Relaxed point defects in Sm3Ca2Pt3 (P63/mcm)

Each is one defect in a periodic cell, named by the atoms that it adds and removes. Nearby atoms may have rearranged, and its site needn't be the most stable one. Unless it was free, the lattice is the bulk crystal's, which may come from another functional.

One interstitial H atom (Ca4HPt6Sm6), relaxed in r2SCAN with the lattice free:
17
Lattice="0.0001 0.0002 -6.1627 -4.291 -7.4323 -0.0005 -4.2915 7.4326 0.0002" pbc="T T T"
Sm -6.454 -0.075 -4.655
Sm -1.127 1.804 -4.655
Sm -5.418 5.477 -4.655
Pt -3.364 -0.076 -4.626
Pt -6.963 2.802 -4.628
Pt -2.672 4.48 -4.626
Ca -4.332 -2.553 -3.112
Ca -4.333 2.402 -3.112
Pt -5.302 -0.075 -1.598
Sm -2.212 -0.076 -1.569
Sm -7.539 1.804 -1.568
Pt -1.703 2.802 -1.597
Pt -5.994 4.48 -1.595
Sm -3.248 5.477 -1.569
Ca -4.333 -2.553 -0.031
Ca -4.332 2.401 -0.03
H -4.333 7.357 -0.03
